Relaxed surfaces of MnK4Cl6 (R-3c)

Miller indices refer to the conventional cell with roughly a = 11.8 Å, c = 14.6 Å. A slab's termination, or an adsorbate's site, needn't be the most stable one. Unless it was free, the lattice is the bulk crystal's, which may come from another functional.

A (11-20) slab (24 Cl, 16 K and 4 Mn atoms), relaxed in r2SCAN+rVV10+U:
44
Lattice="8.4345 0 0 0.157 11.9826 0 0 0 25.9583" pbc="T T F"
Cl 0.616 1.35 7.949
Cl 3.679 4.642 7.949
K 1.241 6.764 8.01
K 3.212 11.21 8.01
K 6.365 2.996 8.675
Cl 3.834 8.191 8.708
Cl 0.619 9.783 8.708
Cl 6.866 5.996 9.196
Cl 6.022 11.977 9.196
Mn 4.37 5.995 9.928
K 6.444 8.987 9.881
Mn 8.517 11.979 9.928
K 2.148 2.996 10.007
Cl 2.382 0.067 10.843
Cl 1.914 5.925 10.843
Cl 7.941 2.143 11.305
Cl 4.789 3.848 11.305
K 2.226 8.987 11.557
Cl 4.983 7.38 12.001
Cl 7.904 10.594 12.002
K 5.236 0.725 12.25
K 7.494 5.266 12.25
K 1.019 0.725 13.709
K 3.277 5.266 13.709
Cl 0.766 7.38 13.957
Cl 3.687 10.594 13.957
K 6.444 8.987 14.402
Cl 3.724 2.143 14.653
Cl 0.572 3.848 14.653
Cl 6.6 0.067 15.116
Cl 6.131 5.925 15.116
K 6.365 2.996 15.951
Mn 0.153 5.995 16.03
Mn 4.3 11.979 16.03
K 2.226 8.987 16.077
Cl 2.648 5.996 16.763
Cl 1.804 11.977 16.763
K 2.148 2.996 17.283
Cl 8.051 8.191 17.25
Cl 4.836 9.782 17.25
K 5.458 6.764 17.948
K 7.429 11.21 17.948
Cl 4.834 1.35 18.01
Cl 7.897 4.642 18.01

A (10-11) slab (24 Cl, 16 K and 4 Mn atoms), relaxed in r2SCAN+rVV10+U with the first 20 atoms held:
44
Lattice="8.4345 0 0 -0.0785 8.4341 0 0 0 32.3294" pbc="T T F"
Mn 8.356 0.078 12.489
Cl 2.289 7.926 12.981
Cl 0.385 2.528 13.079
K 5.131 6.413 13.55
Cl 3.596 3.721 14.261
K 6.208 2.206 14.598
K 0.914 5.376 14.598
Cl 7.669 8.042 14.934
K 1.991 1.168 15.645
Cl 6.506 4.82 16.116
Cl 3.452 6.774 16.214
Mn 4.06 4.334 16.706
Cl 4.669 1.893 17.198
Cl 1.614 3.847 17.296
K 6.13 7.499 17.767
Cl 0.452 0.625 18.478
K 7.206 3.292 18.814
K 1.912 6.462 18.814
Cl 4.524 4.947 19.151
K 2.989 2.254 19.862
Cl 4.176 6.166 7.506
Cl 4.97 2.04 8.619
Mn 3.9 4.126 8.58
Cl 1.591 3.871 9.064
K 6.182 7.6 9.339
Cl 0.457 0.619 10.084
K 2.113 6.651 10.124
K 7.305 3.237 10.452
Cl 4.634 4.928 10.811
K 3.036 2.187 11.453
Cl 7.867 6.096 11.83
Cl 5.859 0.679 12.007
Cl 7.731 6.134 20.277
Cl 5.791 0.737 20.458
Mn 8.226 0.144 20.926
Cl 0.244 2.589 21.396
Cl 2.212 7.986 21.56
K 5.036 6.435 21.874
Cl 3.548 3.801 22.726
K 0.858 5.396 22.929
K 6.133 2.317 23.233
Cl 7.526 8.024 23.31
K 1.578 1.645 23.983
Cl 8.085 3.651 24.989

A (02-21) slab (36 Cl, 24 K and 6 Mn atoms), relaxed in r2SCAN+rVV10+U with the first 33 atoms held:
66
Lattice="11.8726 0 0 -5.9363 10.41 0 0 0 31.4659" pbc="T T F"
Cl 2.067 8.257 12.342
Cl 6.698 5.553 12.634
K 5.936 0.032 12.772
K 10.398 0.032 12.772
Cl 0.762 4.921 12.909
Cl 8.004 2.216 13.201
Cl -1.305 7.823 13.588
K 2.231 2.208 13.993
Mn 5.936 3.512 13.985
K -2.231 4.816 13.977
Cl -4.631 9.612 14.382
Cl 3.869 4.809 14.769
Cl -0.762 2.104 15.062
K 1.474 6.993 15.199
K 5.936 6.993 15.199
Cl 5.174 1.472 15.336
Cl 3.869 9.177 15.628
Cl 7.242 4.374 16.016
Mn 0 0.064 16.412
K 8.167 1.368 16.404
K -2.231 9.17 16.42
Cl -1.305 6.163 16.809
Cl 2.067 1.36 17.197
Cl 0.762 9.065 17.489
K 0 3.544 17.626
K 4.462 3.544 17.626
Cl 6.698 8.433 17.763
Cl 2.067 5.729 18.055
Cl 10.567 0.925 18.443
K 8.167 5.721 18.848
Mn 0 7.025 18.84
K 3.705 8.329 18.832
Cl 7.242 2.714 19.236
Cl 0.447 1.213 7.516
K 2.146 8.926 9.254
Mn 11.644 0.09 9.378
Cl 1.478 6.063 9.578
K 0.08 3.466 9.786
Cl 9.508 1.185 9.918
Cl 5.259 8.268 10.028
Cl -0.775 8.906 10.226
K 7.491 3.509 10.497
Cl -2.04 5.498 10.776
Cl 1.136 0.869 11.196
Mn -0.023 6.88 11.481
K -3.621 8.228 11.504
K 3.657 5.681 11.706
Cl 4.696 2.737 11.909
Cl -2.068 8.293 19.551
Cl 5.233 5.652 19.947
K 5.937 0.102 20.122
K -4.471 10.347 20.128
Cl -0.676 4.858 20.25
Cl 3.761 2.286 20.548
Cl 1.199 7.809 20.918
K 2.417 5.023 21.055
K 9.511 2.11 21.232
Mn 5.984 3.677 21.373
Cl 4.734 9.697 21.55
Cl 8.029 4.988 22.04
K -1.56 7.043 22.284
Cl 6.727 1.65 22.626
K 6.031 7.293 22.694
Cl -3.385 9.311 22.997
Cl 4.51 4.535 23.268
K 3.887 1.523 23.574

A (01-12) slab (24 Cl, 16 K and 4 Mn atoms), relaxed in r2SCAN+rVV10+U with the first 20 atoms held:
44
Lattice="8.4345 0 0 0 11.8726 0 0 0 28.3116" pbc="T T F"
K 0.992 2.231 11.64
K 5.21 3.705 11.64
Cl 6.585 0.762 12.314
Cl 2.368 5.174 12.314
Mn 4.139 0 12.384
Mn 8.356 5.936 12.384
Cl 5.91 6.698 12.454
Cl 1.693 11.111 12.454
K 3.068 8.167 13.128
K 7.285 9.642 13.128
Cl 3.53 2.067 13.771
Cl 7.747 3.869 13.771
Cl 0.385 7.242 14.54
Cl 4.603 10.567 14.54
K 1.991 0 15.38
K 6.208 1.474 15.38
K 1.991 4.462 15.38
K 6.208 5.936 15.38
Cl 3.596 7.242 16.219
Cl 7.814 10.567 16.219
Cl 3.744 7.7 8.122
Cl 7.962 10.109 8.122
K 6.179 0.167 9.242
K 1.961 5.77 9.242
K 6.435 7.774 9.337
K 2.218 10.035 9.337
Cl 3.582 1.385 10.207
Cl 7.799 4.552 10.207
Cl 0.601 7.907 11.03
Cl 4.818 9.902 11.03
Cl 0.503 2.178 16.873
Cl 4.72 3.758 16.873
K 0.823 8.109 17.524
K 5.041 9.7 17.524
Mn 8.373 0.256 18.303
Mn 4.156 5.681 18.303
Cl 6.367 6.913 18.286
Cl 2.15 10.896 18.286
Cl 5.939 0.61 18.464
Cl 1.722 5.327 18.464
K 3.184 2.101 19.261
K 7.401 3.835 19.261
Cl 0.426 1.338 20.373
Cl 4.643 4.598 20.373

A (05-54) slab (72 Cl, 48 K and 12 Mn atoms), relaxed in r2SCAN+rVV10+U with the first 52 atoms held:
132
Lattice="11.8726 0 0 0 28.1393 0 0 0 26.4962" pbc="T T F"
Cl 11.111 1.05 11.372
Cl 2.067 11.735 11.354
Cl 0.762 15.119 11.372
Cl 9.805 25.804 11.354
Cl 5.174 0.379 11.533
Cl 6.698 14.449 11.533
Cl 3.869 3.764 11.55
Cl 8.004 17.833 11.55
Cl 7.242 8.562 11.997
Cl 4.631 22.632 11.997
K 8.167 11.59 12.133
K 3.705 25.66 12.133
K 1.474 5.841 12.35
K 5.936 5.841 12.35
Mn 0 12.876 12.35
K 5.936 19.911 12.35
K 10.398 19.911 12.35
Mn 0 26.946 12.35
K 8.167 0.092 12.567
K 3.705 14.162 12.567
Cl 7.242 3.121 12.703
Cl 4.631 17.19 12.703
Cl 3.869 7.919 13.15
Cl 8.004 21.989 13.15
Cl 5.174 11.303 13.167
Cl 6.698 25.373 13.167
Cl 11.111 10.633 13.329
Cl 9.805 14.018 13.346
Cl 0.762 24.703 13.329
Cl 2.067 28.087 13.346
Cl 10.567 4.746 13.793
Cl 1.305 18.816 13.793
K 9.642 7.775 13.929
K 2.231 21.844 13.929
K 0 2.026 14.146
K 4.462 2.026 14.146
Mn 5.936 9.06 14.146
K 0 16.095 14.146
K 7.411 16.095 14.146
Mn 5.936 23.13 14.146
K 2.231 10.346 14.363
K 9.642 24.416 14.363
Cl 1.305 13.375 14.499
Cl 10.567 27.444 14.499
Cl 2.067 4.103 14.946
Cl 9.805 18.173 14.946
Cl 0.762 7.488 14.963
Cl 11.111 21.557 14.963
Cl 6.698 6.817 15.125
Cl 8.004 10.202 15.142
Cl 5.174 20.887 15.125
Cl 3.869 24.272 15.142
Cl 10.923 7.854 7.527
Cl 0.949 21.924 7.527
Cl 3.528 11.505 7.985
Cl 8.344 25.574 7.985
Cl 4.552 2.067 8.449
Cl 7.32 16.137 8.449
K 5.909 13.294 8.462
K 5.963 27.364 8.462
K 3.752 4.932 8.646
K 8.12 19.002 8.646
K 1.591 13.496 8.859
K 10.282 27.566 8.859
Mn 0.153 6.496 9.029
Mn 11.719 20.566 9.029
K 8.184 7.917 9.096
K 3.688 21.987 9.096
Cl 7.285 10.755 9.242
Cl 4.588 24.824 9.242
Cl 0.613 4.192 9.252
Cl 11.26 18.262 9.252
Cl 7.987 1.439 9.559
Cl 6.753 4.947 9.564
Cl 3.885 15.509 9.559
Cl 5.12 19.017 9.564
Cl 2.254 7.472 9.677
Cl 9.618 21.542 9.677
K 0.063 9.804 10.12
Cl 10.655 12.516 10.148
K 11.809 23.873 10.12
Cl 1.218 26.585 10.148
K 4.513 9.954 10.418
K 7.36 24.023 10.418
K 2.308 1.288 10.462
Mn 5.966 2.549 10.46
K 9.565 15.358 10.462
Mn 5.906 16.619 10.46
K 9.607 3.805 10.803
K 2.265 17.875 10.803
Cl 10.637 6.957 10.959
Cl 1.235 21.026 10.959
Cl 7.172 0.91 15.537
Cl 4.701 14.98 15.537
K 8.202 4.062 15.693
K 3.671 18.131 15.693
Mn 11.843 5.318 16.036
K 3.629 6.579 16.035
Mn 0.03 19.388 16.036
K 8.244 20.649 16.035
K 10.449 11.983 16.079
K 1.424 26.052 16.079
Cl 4.718 9.421 16.348
Cl 7.154 23.491 16.348
K 6 12.133 16.376
K 5.873 26.203 16.376
Cl 3.682 0.395 16.819
Cl 8.191 14.464 16.819
Cl 11.056 2.92 16.932
Cl 9.822 6.428 16.937
Cl 0.817 16.989 16.932
Cl 2.051 20.497 16.937
Cl 5.324 3.675 17.244
Cl 6.549 17.744 17.244
Cl 1.349 11.182 17.254
Cl 10.524 25.251 17.254
K 2.248 14.019 17.4
K 9.625 28.089 17.4
Mn 5.783 1.371 17.467
Mn 6.09 15.441 17.467
K 7.527 8.44 17.637
K 4.346 22.51 17.637
K 9.689 17.004 17.85
K 2.184 2.934 17.85
Cl 1.384 5.8 18.047
K 11.846 8.642 18.034
Cl 10.488 19.869 18.047
K 0.027 22.712 18.034
Cl 9.465 10.432 18.511
Cl 2.408 24.502 18.511
Cl 6.885 0.013 18.969
Cl 4.987 14.082 18.969

A (12-32) slab (36 Cl, 24 K and 6 Mn atoms), relaxed in r2SCAN+rVV10+U with the first 28 atoms held:
66
Lattice="11.9836 0 0 0.1105 14.5632 0 0 0 25.8734" pbc="T T F"
Cl 0.212 6.921 11.051
Cl 1.506 3.541 11.177
K 3.134 6.105 11.218
K 3.189 13.387 11.218
Cl 4.707 1.388 11.258
Cl 6.111 12.571 11.385
K 6.86 3.68 11.656
Cl 8.252 0.824 11.779
Cl 0.268 12.961 11.933
K 9.181 12.185 12.072
Cl 7.553 9.354 12.221
K 0.924 9.76 12.51
Cl 4.007 8.676 12.582
Mn 6.102 0.045 12.937
Mn 6.158 7.326 12.937
Cl 8.308 5.977 13.291
K 11.391 4.893 13.364
Cl 4.762 5.299 13.653
K 3.134 2.468 13.802
Cl 0.064 1.692 13.94
Cl 4.063 13.829 14.094
K 5.455 10.973 14.217
Cl 6.204 2.082 14.489
Cl 7.608 13.264 14.615
K 9.126 1.266 14.656
K 9.181 8.547 14.656
Cl 10.809 11.112 14.696
Cl 0.119 7.731 14.822
K 9.026 3.785 7.649
Cl 10.567 6.366 7.886
Cl 11.942 2.915 7.951
Cl 6.284 2.837 8.349
Cl 2.243 5.731 8.35
K 0.743 8.413 8.357
K 3.082 2.643 8.613
Cl 1.564 14.092 8.763
Cl 9.979 13.465 9.056
K 6.975 0.071 9.183
Mn 0.089 4.909 9.368
Mn 0.117 12.312 9.588
Cl 2.314 10.737 9.702
Cl 10.818 10.22 9.993
K 5.3 9.743 10.098
Cl 6.105 6.649 10.495
K 9.203 7.303 10.471
K 11.343 1.278 10.583
Cl 9.908 4.128 10.627
Cl 2.407 10.524 15.247
K 0.972 13.374 15.29
K 3.112 7.35 15.402
Cl 6.21 8.004 15.378
K 7.015 4.909 15.775
Cl 1.497 4.432 15.881
Cl 10.001 3.916 16.171
Mn 0.215 2.341 16.285
Mn 0.243 9.744 16.505
K 5.23 0.018 16.69
Cl 2.336 1.187 16.817
Cl 10.751 0.56 17.11
K 9.233 12.009 17.26
K 11.572 6.239 17.516
Cl 10.072 8.922 17.523
Cl 6.031 11.815 17.524
Cl 0.373 11.738 17.923
Cl 1.748 8.286 17.988
K 3.289 10.868 18.225

A (01-11) slab (48 Cl, 32 K and 8 Mn atoms), relaxed in r2SCAN+rVV10+U with the first 37 atoms held:
88
Lattice="11.8726 0 0 -5.9363 17.9754 0 0 0 27.8876" pbc="T T F"
Cl 6.698 9.599 11.641
Cl 1.305 16.186 11.674
K 8.167 6.694 11.953
Cl -3.869 12.965 11.997
Mn 0 7.952 12.297
Cl 3.869 2.94 12.598
K 3.705 9.21 12.642
Cl 4.631 17.694 12.921
Cl -0.762 5.623 13.047
Cl 5.174 6.306 12.953
K -1.474 14.952 13
K 5.936 14.952 13
Cl 4.631 12.21 13.079
K 9.642 2.718 13.359
Cl -2.067 8.988 13.403
Mn 5.936 3.976 13.703
K 2.231 5.234 14.047
Cl -3.869 16.939 14.004
Cl 1.305 13.718 14.327
Cl 0.762 2.33 14.359
K 0 10.976 14.406
K 7.411 10.976 14.406
Cl 6.698 1.647 14.453
Cl 1.305 8.234 14.485
Cl 8.004 5.012 14.808
K 2.231 16.718 14.764
Mn 0 0 15.109
Cl -2.067 12.963 15.409
K 3.705 1.258 15.453
Cl 4.631 9.742 15.732
K -1.474 7 15.811
K 5.936 7 15.811
Cl -0.762 16.329 15.765
Cl 4.631 4.257 15.891
Cl 5.174 15.646 15.858
Cl 9.805 1.036 16.214
K 3.705 12.742 16.17
Cl 3.967 7.096 8.027
Cl 0.961 17.379 8.337
K 6.025 9.029 8.546
Cl 7.388 11.673 8.767
K 1.712 8.785 8.943
K -3.737 14.505 9.243
Cl 2.372 2.913 9.277
Mn -0.127 15.924 9.749
Cl 3.909 10.889 9.781
Cl -0.627 13.612 9.76
K 3.693 17.36 9.947
K 0.069 4.721 9.954
Cl -1.272 7.749 10.057
Cl 5.131 14.352 10.133
K 4.301 4.956 10.164
Cl 10.493 2.176 10.409
Cl -2.208 16.853 10.519
K -2.242 10.666 10.688
Mn 5.909 11.939 10.826
K 5.861 1.185 11.115
Cl 2.012 6.887 11.281
K 2.262 13.114 11.286
K 1.411 1.205 11.544
Cl 7.166 3.853 11.476
Cl 0.765 10.319 11.553
Mn 0.019 14.053 16.621
K -3.655 15.261 16.747
Cl 8.145 8.916 16.791
Cl 1.216 5.734 17.092
Cl 0.831 11.612 17.248
Cl 6.579 12.271 17.186
Cl 1.225 0.132 17.334
K 7.362 2.688 17.306
K 2.16 8.808 17.466
Cl 2.059 15.066 17.609
K -0.099 2.791 17.671
Mn 6.162 9.957 17.85
Cl 9.59 5.099 18.324
K -2.232 11.428 18.308
Cl 4.601 1.779 18.419
K 4.343 16.971 18.511
Cl 5.031 7.784 18.634
Cl -1.384 14.32 18.664
K 3.642 4.536 18.821
K 0.04 17.135 18.921
Mn -0.176 5.983 19.064
Cl -0.626 8.294 19.087
Cl 8.366 0.928 19.58
K 8.141 7.499 19.665
Cl 7.201 10.292 19.995
Cl 0.934 4.485 20.417
